Relaxed crystal structures

BaLa2Mn4As4O2 (I4/mmm), relaxed in r2SCAN:
{"group": "I4/mmm", "cell": {"a": 4.133, "c": 31.64}, "sites": [["Ba", "2a", 0, 0, 0], ["As", "4e", 0, 0, 0.4398], ["As", "4e", 0, 0, 0.1543], ["Mn", "8g", 0, 0.5, 0.1072], ["La", "4e", 0, 0, 0.2878], ["O", "4d", 0, 0.5, 0.25]]}

NaLaMn2As2O (P4/nmm), relaxed in r2SCAN:
{"group": "P4/nmm", "origin": 2, "cell": {"a": 4.137, "c": 16.117}, "sites": [["O", "2a", 0.75, 0.25, 0], ["La", "2c", 0.25, 0.25, 0.074], ["As", "2c", 0.25, 0.25, 0.8121], ["Mn", "4f", 0.75, 0.25, 0.2802], ["As", "2c", 0.25, 0.25, 0.374], ["Na", "2c", 0.25, 0.25, 0.5632]]}
